Relaxed structures: GaAs0.1875Sb0.8125/GaAs0.75Sb0.25 on InP(001)

Each layer is strained to the substrate's lattice, and an alloy is one quasirandom cell.

A superlattice of the two layers (As23Ga48Sb25), relaxed in r2SCAN:
96
Lattice="8.3226 0 0 0 8.3226 0 0 0 35.4017" pbc="T T T"
Ga 8.312 4.157 0.633
Ga 0.105 0.011 0.744
Ga 4.179 4.02 0.759
Ga 4.042 0.122 0.871
Sb 2.043 4.127 2.242
Sb 6.276 0.043 2.262
As 2.032 0.054 2.291
Sb 6.286 4.111 2.303
Ga 2.074 6.333 3.667
Ga 1.965 2.011 3.807
Ga 6.24 6.266 3.784
Ga 6.376 2.044 3.924
Sb 4.135 2.048 5.311
Sb 0.034 6.264 5.3
Sb 4.12 6.281 5.299
As 0.046 2.036 5.367
Ga 0.02 4.072 6.759
Ga 4.148 4.165 6.821
Ga 4.06 0.004 6.931
Ga 0.085 0.064 6.865
As 2.06 0.012 8.366
Sb 6.248 0.012 8.375
Sb 2.068 4.152 8.369
Sb 6.258 4.151 8.369
Ga 2.077 1.984 9.844
Ga 2.068 6.341 9.83
Ga 6.252 6.256 9.943
Ga 6.238 2.068 9.96
Sb 0.035 2.046 11.472
Sb 4.12 2.045 11.471
Sb 0.037 6.281 11.472
Sb 4.123 6.277 11.474
Ga 4.126 4.148 13.005
Ga 0.035 4.164 12.986
Ga 0.078 0.002 13.1
Ga 4.073 0.014 13.114
Sb 6.255 4.14 14.542
As 2.065 0.021 14.555
Sb 6.248 0.013 14.599
Sb 2.069 4.151 14.603
Ga 2.078 6.37 16.014
Ga 2.012 1.963 16.088
Ga 6.238 6.224 16.111
Ga 6.339 2.088 16.184
As 0.042 2.038 17.584
Sb 4.146 2.047 17.635
Sb 0.027 6.271 17.623
Sb 4.128 6.281 17.639
Ga 0.109 4.038 19.018
Ga 8.317 0.111 19.137
Ga 4.038 4.159 19.151
Ga 4.178 0.009 19.269
As 2.044 0.038 20.548
Sb 6.277 4.134 20.539
As 6.289 0.048 20.609
As 2.029 4.121 20.551
Ga 1.97 6.247 21.855
Ga 2.069 2.072 21.976
Ga 6.376 6.328 21.989
Ga 6.251 2.017 22.103
As 0.05 2.069 23.42
As 4.11 2.065 23.406
As 0.064 6.257 23.408
Sb 4.123 6.252 23.352
Ga 0.111 0.004 24.801
Ga 4.061 4.077 24.831
Ga 0.098 4.159 24.784
Ga 4.047 0.078 24.852
As 2.069 0.013 26.288
Sb 6.249 0.011 26.283
As 2.071 4.15 26.28
Sb 6.25 4.15 26.28
Ga 2.069 2.071 27.675
Ga 2.082 6.253 27.66
Ga 6.239 6.241 27.833
Ga 6.255 2.082 27.852
As 0.052 2.073 29.121
As 4.114 2.073 29.124
As 0.048 6.251 29.118
As 4.112 6.251 29.122
Ga 0.036 0.013 30.504
Ga 0.102 4.152 30.455
Ga 4.055 4.164 30.474
Ga 4.128 8.322 30.521
As 2.071 0.006 31.914
As 6.257 0.014 31.862
As 2.067 4.152 31.918
Sb 6.251 4.159 31.922
Ga 2.075 2.073 33.304
Ga 2.018 6.244 33.259
Ga 6.33 6.371 33.333
Ga 6.245 1.964 33.378
As 0.024 2.045 34.714
As 4.134 2.031 34.723
As 0.036 6.282 34.723
Sb 4.148 6.27 34.794
